Relaxed surfaces of GaS (P63/mmc)

Miller indices refer to the conventional cell with roughly a = 3.6 Å, c = 15.5 Å. A slab's termination, or an adsorbate's site, needn't be the most stable one. Unless it was free, the lattice is the bulk crystal's, which may come from another functional.

A (0001) slab with H added as an adsorbate (12 Ga, 1 H and 12 S atoms, net moment 1 μB), relaxed in r2SCAN with the first 12 atoms held:
25
Lattice="0 6.2409 0 -5.4048 3.1205 0 0 0 26.2737" pbc="T T F"
S -3.603 2.08 5.579
S 0 2.08 5.579
S -1.802 5.201 5.579
Ga -1.802 1.04 6.641
Ga -3.603 4.161 6.641
Ga 0 4.161 6.641
Ga -1.802 1.04 9.085
Ga -3.603 4.161 9.085
Ga 0 4.161 9.085
S -3.603 2.08 10.148
S 0 2.08 10.148
S -1.802 5.201 10.148
S -3.588 4.15 13.558
S -0.003 4.18 13.558
S -1.822 7.27 13.555
Ga -0.004 2.079 14.613
Ga -1.804 5.201 14.626
Ga -3.605 8.32 14.626
Ga -3.602 2.081 17.059
Ga -1.802 5.203 17.059
S -3.489 4.095 18.183
S 0 4.294 18.182
S -1.919 7.214 18.19
Ga -0.001 2.08 18.87
H -5.402 5.203 20.408

A (0001) slab with H added as an adsorbate (12 Ga, 1 H and 12 S atoms, net moment 1 μB), relaxed in r2SCAN with the first 12 atoms held:
25
Lattice="0 6.2409 0 -5.4048 3.1205 0 0 0 26.2737" pbc="T T F"
S -3.603 2.08 5.579
S 0 2.08 5.579
S -1.802 5.201 5.579
Ga -1.802 1.04 6.641
Ga -3.603 4.161 6.641
Ga 0 4.161 6.641
Ga -1.802 1.04 9.085
Ga -3.603 4.161 9.085
Ga 0 4.161 9.085
S -3.603 2.08 10.148
S 0 2.08 10.148
S -1.802 5.201 10.148
S -0.025 4.148 13.605
S -3.609 4.183 13.633
S -1.788 7.267 13.605
Ga -3.609 8.317 14.628
Ga 0 2.09 14.696
Ga -1.812 5.21 14.697
Ga -3.609 7.481 16.877
Ga -0.073 2.042 17.132
Ga -1.741 5.158 17.134
S -3.611 4.082 18.172
S -0.03 4.049 18.293
S -1.783 7.169 18.292
H -3.614 4.819 19.306

A (0001) slab with H added as an adsorbate (12 Ga, 1 H and 12 S atoms, net moment 1 μB), relaxed in r2SCAN with the first 12 atoms held:
25
Lattice="0 6.2409 0 -5.4048 3.1205 0 0 0 26.2737" pbc="T T F"
S -3.603 2.08 5.579
S 0 2.08 5.579
S -1.802 5.201 5.579
Ga -1.802 1.04 6.641
Ga -3.603 4.161 6.641
Ga 0 4.161 6.641
Ga -1.802 1.04 9.085
Ga -3.603 4.161 9.085
Ga 0 4.161 9.085
S -3.603 2.08 10.148
S 0 2.08 10.148
S -1.802 5.201 10.148
S -0.018 4.143 13.613
S -3.595 4.187 13.612
S -1.822 1.053 13.709
Ga -3.712 2.144 14.676
Ga -5.388 5.185 14.716
Ga -1.779 5.196 14.717
H -4.964 2.876 15.916
Ga -3.667 2.118 17.217
Ga -5.371 5.174 17.153
Ga -1.761 5.187 17.153
S -1.79 1.035 18.183
S 0 4.135 18.256
S -3.579 4.176 18.257

A (0001) slab (12 Ga and 12 S atoms), relaxed in r2SCAN with the first 12 atoms held:
24
Lattice="0 6.2409 0 -5.4048 3.1205 0 0 0 26.2737" pbc="T T F"
S -3.603 2.08 5.579
S 0 2.08 5.579
S -1.802 5.201 5.579
Ga -1.802 1.04 6.641
Ga -3.603 4.161 6.641
Ga 0 4.161 6.641
Ga -1.802 1.04 9.085
Ga -3.603 4.161 9.085
Ga 0 4.161 9.085
S -3.603 2.08 10.148
S 0 2.08 10.148
S -1.802 5.201 10.148
S -1.799 1.042 13.64
S -3.6 4.163 13.64
S -5.402 7.283 13.64
Ga -3.6 2.082 14.702
Ga -5.402 5.203 14.702
Ga -1.799 5.203 14.702
Ga -3.6 2.082 17.146
Ga -5.402 5.203 17.146
Ga -1.798 5.203 17.146
S -1.798 1.042 18.209
S -3.6 4.163 18.208
S -5.402 7.283 18.208
